Relaxed structures from a DFT study of a Ga vacancy near the interface of Al2O3 on GaN(0001)

They can include metastable forms and reference structures, such as a clean host or a free molecule. Learned potentials proposed many of the starting structures, and made any amorphous part.

A periodic cell (Al104Ga149H8N150O158, charge +1), relaxed in HSE06:
569
Lattice="11.037 11.47 0 -11.92 11.47 0 -0.3313 -0.3754 23.6772" pbc="T T T"
N -3.619 5.499 0.043
N 0.792 10.089 0.038
N -4.06 16.967 0.048
N 0.351 21.559 0.039
N 2.52 4.003 0.072
N -0.526 4.785 0.123
N -3.178 13.925 0.111
N 8.298 13.928 0.117
N 2.084 15.476 0.075
N -0.964 16.255 0.119
N 0.333 1.688 0.195
N 4.746 6.266 0.172
N 1.678 7.063 0.249
N -4.518 8.555 0.152
N 6.961 8.555 0.158
N -7.575 9.365 0.185
N 3.902 9.37 0.18
N -5.382 11.642 0.234
N 6.097 11.646 0.235
N -0.106 13.159 0.195
N 4.305 17.737 0.17
N -1.436 7.833 0.29
N -2.324 10.89 0.279
N 9.154 10.891 0.281
N 1.242 18.534 0.255
N -1.874 19.305 0.286
Ga -8.934 10.626 0.739
Ga 2.541 10.632 0.737
Ga -6.763 12.95 0.667
Ga 4.716 12.958 0.671
Ga -9.765 13.663 0.696
Ga 1.716 13.668 0.699
Ga -4.569 15.2 0.656
Ga 6.912 15.21 0.672
Ga -7.615 15.931 0.732
Ga 3.868 15.942 0.748
Ga -1.005 3.011 0.77
Ga 1.221 5.243 0.795
Ga -1.904 6.005 0.799
Ga -4.924 6.751 0.769
Ga 3.471 7.581 0.799
Ga 0.337 8.36 0.83
Ga -5.812 9.827 0.824
Ga 5.663 9.834 0.816
Ga -0.515 11.339 0.795
Ga -3.62 12.199 0.847
Ga -1.444 14.48 0.766
Ga 0.785 16.714 0.796
Ga -2.335 17.476 0.786
Ga -5.366 18.22 0.754
Ga 3.04 19.045 0.816
Ga -0.098 19.829 0.83
Ga -0.954 22.808 0.796
Ga -2.796 9.085 0.88
Ga 8.689 9.087 0.874
Ga 7.858 12.203 0.85
N 2.11 2.201 2.67
N -0.977 2.974 2.722
N 4.303 4.481 2.697
N 1.228 5.265 2.741
N -4.948 6.788 2.73
N 6.526 6.783 2.744
N 3.43 7.572 2.74
N -8.939 10.623 2.706
N 2.538 10.627 2.706
N -0.527 11.378 2.739
N -6.737 12.91 2.663
N 4.742 12.914 2.665
N 1.669 13.676 2.672
N -1.421 14.447 2.722
N -4.529 15.191 2.661
N 6.954 15.2 2.675
N 3.864 15.963 2.712
N 0.786 16.736 2.741
N -2.302 17.491 2.739
N -0.968 22.844 2.74
N -1.866 6.017 2.751
N 0.351 8.334 2.766
N -2.757 9.093 2.804
N 8.724 9.089 2.802
N -5.832 9.855 2.761
N 5.643 9.856 2.758
N -3.633 12.162 2.776
N 7.846 12.161 2.78
N 2.995 19.035 2.755
N -0.088 19.802 2.768
Ga 4.75 6.269 3.295
Ga -8.49 12.405 3.337
Ga 2.988 12.412 3.338
Ga -6.283 14.68 3.318
Ga 5.198 14.69 3.328
Ga -4.075 16.961 3.3
Ga 0.351 1.698 3.354
Ga 2.543 3.973 3.351
Ga -0.539 4.752 3.383
Ga -3.639 5.501 3.357
Ga 1.666 7.047 3.384
Ga -1.424 7.804 3.385
Ga -4.523 8.568 3.401
Ga 6.952 8.562 3.365
Ga -7.61 9.358 3.369
Ga 3.863 9.363 3.361
Ga 0.792 10.116 3.397
Ga -2.3 10.883 3.393
Ga 9.179 10.886 3.394
Ga -5.413 11.653 3.363
Ga 6.064 11.66 3.362
Ga -0.088 13.17 3.355
Ga -3.194 13.951 3.362
Ga 8.284 13.958 3.368
Ga 2.108 15.449 3.356
Ga -0.975 16.222 3.38
Ga 4.322 17.745 3.354
Ga 1.234 18.516 3.39
Ga -1.858 19.275 3.381
Ga 0.355 21.584 3.399
N 4.514 6.221 5.227
N -3.895 16.816 5.231
N 0.345 1.694 5.314
N 2.527 3.973 5.315
N -0.536 4.749 5.339
N -3.629 5.517 5.31
N 1.651 7.045 5.337
N -1.42 7.806 5.336
N -4.512 8.586 5.344
N 7.023 8.813 5.29
N -7.612 9.356 5.321
N 3.858 9.368 5.321
N 0.78 10.108 5.343
N -2.293 10.878 5.343
N 9.192 10.89 5.346
N -5.401 11.648 5.314
N 6.073 11.667 5.317
N -8.498 12.404 5.3
N 2.98 12.412 5.301
N -0.095 13.165 5.315
N -3.177 13.929 5.324
N 8.299 13.941 5.326
N -6.28 14.683 5.289
N 5.202 14.7 5.291
N 2.102 15.454 5.317
N -0.966 16.218 5.339
N 4.319 17.761 5.309
N 1.227 18.512 5.34
N -1.846 19.282 5.34
N 0.345 21.578 5.345
Ga -4.947 6.794 5.948
Ga -6.738 12.899 5.948
Ga 4.737 12.934 5.948
Ga 6.965 15.21 5.95
Ga -7.62 15.908 5.943
Ga 3.876 15.974 5.925
Ga -0.077 -0.078 5.994
Ga 2.097 2.189 5.974
Ga -0.971 2.965 5.978
Ga 1.219 5.259 5.986
Ga -1.87 6.023 5.964
Ga -8.041 7.567 5.951
Ga 3.389 7.615 5.973
Ga 0.33 8.328 5.986
Ga -2.736 9.089 5.972
Ga -5.844 9.864 5.957
Ga 5.587 9.914 5.986
Ga -8.93 10.626 5.974
Ga 2.53 10.645 5.975
Ga -0.533 11.389 5.991
Ga -3.631 12.137 5.961
Ga 7.848 12.157 5.963
Ga 1.66 13.676 5.973
Ga -1.409 14.432 5.978
Ga -4.533 15.153 5.973
Ga 0.798 16.731 5.988
Ga -2.256 17.516 5.99
Ga -0.077 19.796 5.99
Ga -3.114 20.575 6.003
N 2.098 2.199 7.934
N -0.957 2.953 7.939
N -4.064 3.742 7.899
N 4.312 4.503 7.871
N -1.87 6.022 7.914
N -4.937 6.814 7.892
N -8.05 7.575 7.9
N 3.417 7.585 7.905
N 0.344 8.317 7.939
N -2.714 9.091 7.921
N -5.846 9.882 7.903
N 5.624 9.895 7.916
N -8.944 10.63 7.922
N 2.531 10.633 7.923
N -11.988 11.378 7.949
N -0.517 11.378 7.946
N -3.627 12.138 7.913
N 7.853 12.141 7.916
N -6.744 12.922 7.894
N 4.73 12.928 7.894
N 1.654 13.674 7.934
N -1.401 14.425 7.938
N -4.508 15.205 7.906
N 3.872 15.985 7.868
N -2.301 17.497 7.923
N -0.092 19.784 7.943
N -3.141 20.568 7.935
N 1.219 5.262 7.957
N 0.78 16.733 7.958
N 6.543 6.828 8.121
Ga -2.74 2.459 8.539
Ga 2.56 3.974 8.549
Ga -6.707 6.302 8.489
Ga 4.719 6.288 8.483
Ga -4.501 8.616 8.513
Ga 6.994 8.682 8.532
Ga -7.613 9.364 8.539
Ga -3.175 13.912 8.544
Ga -6.287 14.697 8.518
Ga 5.193 14.712 8.504
Ga 2.134 15.45 8.545
Ga 0.351 1.673 8.633
Ga -0.576 4.75 8.579
Ga -3.635 5.53 8.556
Ga 1.661 7.058 8.581
Ga -1.417 7.789 8.584
Ga 3.856 9.375 8.557
Ga -10.682 10.086 8.618
Ga 0.787 10.087 8.615
Ga -2.283 10.877 8.578
Ga 9.205 10.897 8.588
Ga -5.408 11.669 8.555
Ga 6.069 11.694 8.563
Ga -8.497 12.4 8.586
Ga 2.979 12.408 8.585
Ga -0.091 13.14 8.63
Ga -1 16.214 8.585
Ga -4.035 16.963 8.573
Ga 1.242 18.528 8.579
Ga -1.842 19.262 8.606
N -6.693 6.322 10.411
N 4.784 6.323 10.407
N -4.487 8.67 10.444
N -6.286 14.728 10.434
N 5.191 14.73 10.428
N -2.735 2.461 10.473
N 2.602 3.981 10.505
N -3.662 5.536 10.517
N -1.407 7.755 10.536
N 6.995 8.684 10.458
N -7.624 9.379 10.478
N 3.854 9.381 10.487
N -2.259 10.887 10.523
N 9.224 10.893 10.53
N -5.431 11.721 10.5
N 6.047 11.727 10.505
N -8.52 12.4 10.539
N 2.957 12.4 10.538
N -3.176 13.929 10.475
N 2.161 15.45 10.504
N -4.097 17.002 10.527
N -1.846 19.227 10.549
N 0.348 1.641 10.627
N -0.6 4.748 10.551
N 1.7 7.032 10.559
N -10.672 10.021 10.58
N 0.804 10.02 10.577
N -0.095 13.108 10.625
N -1.04 16.217 10.554
N 1.26 18.502 10.56
Ga 1.223 5.22 11.009
Ga 0.787 16.69 11.009
Ga -1.003 2.934 11.145
Ga -4.086 3.723 11.05
Ga 4.378 4.555 11.078
Ga -4.963 6.874 11.068
Ga 6.519 6.878 11.071
Ga -7.983 7.59 11.084
Ga 3.489 7.594 11.088
Ga -2.703 9.11 11.091
Ga 8.784 9.119 11.105
Ga -5.845 9.923 11.06
Ga 5.629 9.936 11.073
Ga -1.442 14.401 11.147
Ga -4.526 15.185 11.059
Ga 3.938 16.031 11.073
Ga 2.125 2.217 11.209
Ga -8.935 10.616 11.211
Ga 2.536 10.62 11.213
Ga -3.637 12.143 11.169
Ga 7.843 12.152 11.173
Ga -6.77 12.991 11.169
Ga 4.704 13 11.168
Ga 1.682 13.689 11.204
Ga -1.944 6.024 11.273
Ga 0.338 8.24 11.255
Ga -11.98 11.276 11.302
Ga -0.509 11.272 11.297
Ga -2.375 17.494 11.286
Ga -0.094 19.71 11.262
H -3.598 12.113 12.708
H 7.881 12.106 12.711
O 1.096 5.037 12.837
O -4.885 7.396 12.829
O 6.597 7.399 12.829
O 0.652 16.505 12.837
O -7.587 7.512 12.883
O 3.896 7.509 12.881
O -2.395 8.966 12.918
O -6.144 9.999 12.874
O 5.332 10.002 12.883
O -7.122 13.415 12.935
O 4.352 13.411 12.939
O -4.603 14.843 12.876
O 6.873 14.84 12.87
O 4.322 16.247 12.92
O -7.153 16.251 12.918
O -2.835 20.437 12.928
O 1.839 2.468 13.044
O 1.397 13.934 13.042
O -1.086 3.011 13.079
O -2.441 6.139 13.132
O -0.24 10.711 13.092
O -8.917 10.84 13.096
O 2.557 10.837 13.095
O -1.526 14.481 13.08
O -2.882 17.609 13.137
O -0.679 22.182 13.095
O 0.231 7.856 13.161
O -0.211 19.325 13.166
Al -3.329 7.679 13.662
Al -6.32 14.777 13.748
Al 5.159 14.776 13.746
Al -3.768 19.149 13.671
Al 0.506 3.597 13.791
Al -6.174 8.387 13.805
Al 5.304 8.389 13.809
Al 0.069 15.064 13.791
Al -2.759 2.907 13.888
Al 4.035 6.077 13.917
Al 0.838 6.383 13.943
Al -7.309 10.892 13.94
Al 4.161 10.897 13.947
Al -3.197 14.376 13.889
Al 3.595 17.548 13.913
Al 0.399 17.85 13.945
Al -0.904 9.208 14.069
Al -1.341 20.681 14.075
Al -10.344 11.14 14.315
Al 1.131 11.137 14.312
Al -9.086 13.874 14.533
Al 2.4 13.868 14.526
O -3.265 12.803 14.749
O 8.216 12.803 14.749
O -0.289 5.237 14.827
O 2.435 6.205 14.756
O -4.504 8.625 14.848
O -0.729 16.705 14.829
O 1.995 17.67 14.755
Al -2.141 5.742 14.914
O 6.973 8.626 14.852
Al -2.58 17.211 14.92
O -7.217 9.423 14.974
O 4.255 9.423 14.976
O -6.39 11.947 15.006
O 5.092 11.944 15.011
O -7.801 15.061 14.999
O 3.682 15.052 15.002
O -6.388 6.869 15.055
O 5.092 6.869 15.054
O -1.835 7.628 15.101
O -2.28 19.097 15.105
O 0.421 0.784 15.183
O -2.506 4.027 15.179
O 0.709 9.623 15.233
O -2.031 10.253 15.212
O 9.449 10.252 15.216
O -8.879 12.221 15.222
O 2.606 12.214 15.216
O -0.02 12.252 15.182
O -5.265 14.45 15.223
O 6.219 14.449 15.22
O -2.95 15.496 15.18
O 0.267 21.094 15.236
O 1.351 3.148 15.357
Al -1.773 11.979 15.37
Al 9.706 11.978 15.372
O 0.915 14.613 15.354
Al -4.897 12.644 15.585
Al 6.584 12.644 15.586
O -3.95 5.948 15.662
O -4.391 17.418 15.664
Al -3.509 9.642 15.934
Al 7.97 9.643 15.938
Al -4.972 7.329 16.121
Al 6.506 7.329 16.125
Al -4.016 4.226 16.288
Al -4.459 15.696 16.288
Al 2.425 6.494 16.505
O -4.221 11.095 16.546
O 7.26 11.096 16.55
Al -7.42 12.312 16.497
Al 4.062 12.313 16.5
Al 1.988 17.965 16.503
Al 0.625 1.981 16.639
Al -0.158 5.074 16.631
Al 0.186 13.452 16.638
Al -0.593 16.547 16.632
Al -7.404 9.161 16.662
Al 4.072 9.16 16.664
Al -7.577 15.429 16.729
Al 3.901 15.426 16.73
O -1.149 1.458 16.837
O -8.886 8.219 16.841
O 2.589 8.219 16.844
O -1.592 12.934 16.832
O 0.747 6.511 16.881
Al 0.972 9.087 16.888
O 0.308 17.989 16.877
Al 0.531 20.549 16.888
O -1.747 5.829 16.959
Al -1.863 7.611 17.021
O -2.185 17.296 16.959
Al -2.307 19.079 17.026
O -3.508 8.281 17.078
O 7.968 8.28 17.082
O -5.77 12.904 17.199
O 5.71 12.906 17.2
O -8.105 13.836 17.287
O 3.374 13.833 17.291
O 3.228 5.215 17.413
O -6.149 8.056 17.35
O 5.327 8.055 17.351
O -0.715 8.901 17.437
O -6.001 15.989 17.37
O 5.478 15.987 17.369
O 2.785 16.684 17.411
O -1.158 20.368 17.439
O 0.003 3.568 17.51
O -7.501 10.755 17.459
O 3.979 10.755 17.461
O -0.432 15.04 17.509
O -2.973 3.824 17.771
O -3.415 15.294 17.772
Al -1.926 2.46 18.027
Al -2.369 13.928 18.026
Al -4.775 11.829 18.067
Al 6.705 11.832 18.07
O -10.414 12.874 18.129
O 1.058 12.871 18.128
O -9.934 9.849 18.472
O 1.548 9.852 18.472
Al -2.419 5.36 18.698
O -3.427 12.649 18.748
Al -2.858 16.827 18.699
O 8.053 12.651 18.752
O -1.785 7.218 19
Al -8.631 13.791 18.972
Al 2.86 13.794 18.98
O -2.229 18.679 19.001
Al -6.412 7.682 19.065
Al 5.066 7.683 19.066
Al -1.207 9.309 19.117
Al -1.645 20.787 19.117
O -5.573 10.795 19.247
O 5.906 10.795 19.248
Al -10.39 11.448 19.204
Al 1.087 11.449 19.205
Al -6.033 16.11 19.195
Al 5.448 16.111 19.196
O -0.635 11.025 19.312
O -1.075 22.5 19.31
Al 0.305 3.473 19.383
O 2.132 3.681 19.361
Al 2.925 5.324 19.375
O -6.833 6.015 19.418
O 4.645 6.016 19.422
O -7.739 8.815 19.425
O 3.741 8.816 19.43
O -2.797 10.121 19.37
O 8.684 10.121 19.375
Al -7.391 10.653 19.357
Al 4.088 10.656 19.358
Al -0.131 14.937 19.38
O 1.695 15.15 19.361
Al 2.484 16.794 19.375
O -0.924 2.205 19.5
O -0.776 4.962 19.453
O 1.667 6.646 19.457
O -1.367 13.673 19.498
O -1.215 16.427 19.456
O 1.224 18.115 19.455
Al 1.934 8.449 19.65
O -8.532 12.071 19.599
O 2.947 12.074 19.6
O -3.947 5.203 19.707
Al -2.063 11.974 19.68
Al 9.416 11.978 19.683
O -7.118 14.749 19.674
O 4.366 14.747 19.676
O -4.389 16.672 19.707
Al 1.493 19.918 19.651
Al -0.204 6.668 19.816
Al -0.645 18.136 19.816
O -4.991 8.103 19.944
O 6.488 8.103 19.946
Al -4.37 9.691 19.872
Al 7.11 9.692 19.873
O 0.106 8.503 20.082
O -0.337 19.972 20.082
O -10.343 11.187 21.136
O 1.137 11.188 21.137
O 0.53 3.626 21.311
O 3.043 5.138 21.305
O -7.506 10.622 21.323
O 3.974 10.626 21.323
O -5.188 13.572 21.349
O 0.093 15.091 21.31
O 2.602 16.61 21.304
O -2.604 12.102 21.412
O 8.874 12.104 21.415
O 6.288 13.567 21.356
O -9.447 8.651 21.47
O 2.032 8.651 21.469
O -8.519 13.754 21.549
Al -6.686 14.415 21.549
O -6.117 16.246 21.539
O 5.361 16.247 21.538
O -2.521 3.859 21.59
O -0.703 6.319 21.558
O -4.24 9.758 21.64
O 7.238 9.757 21.643
O 2.962 13.756 21.55
Al 4.796 14.418 21.558
O -2.961 15.33 21.589
Al -4.321 16.599 21.643
O -1.143 17.788 21.557
Al -3.881 5.131 21.651
O -3.464 6.921 21.729
O -6.654 7.643 21.747
O -1.452 9.262 21.747
Al -8.76 11.925 21.672
Al 2.719 11.928 21.673
O -3.905 18.39 21.732
O -1.894 20.734 21.748
O 4.826 7.644 21.751
Al 0.472 9.594 21.764
Al 0.032 21.063 21.766
Al 2.23 3.643 21.854
Al -0.876 4.521 21.915
Al -4.852 8.069 21.89
Al 6.627 8.069 21.889
Al -3.575 13.606 21.9
Al 7.9 13.608 21.906
Al 1.793 15.115 21.858
Al -1.313 15.989 21.908
Al 4.475 5.897 21.981
Al -7.821 9.004 22.005
Al 3.658 9.008 21.999
Al 4.034 17.368 21.985
Al -1.856 7.526 22.141
Al -2.715 10.477 22.137
Al 8.763 10.479 22.137
Al -2.294 18.998 22.137
H -0.023 1.293 22.853
H 1.334 6.713 22.909
H -5.677 11.234 22.892
H 5.803 11.244 22.893
H -0.459 12.764 22.853
H 0.907 18.186 22.914
N -6.664 14.331 23.647
N -8.831 11.981 23.651
N 2.649 11.985 23.652
N 4.816 14.338 23.656
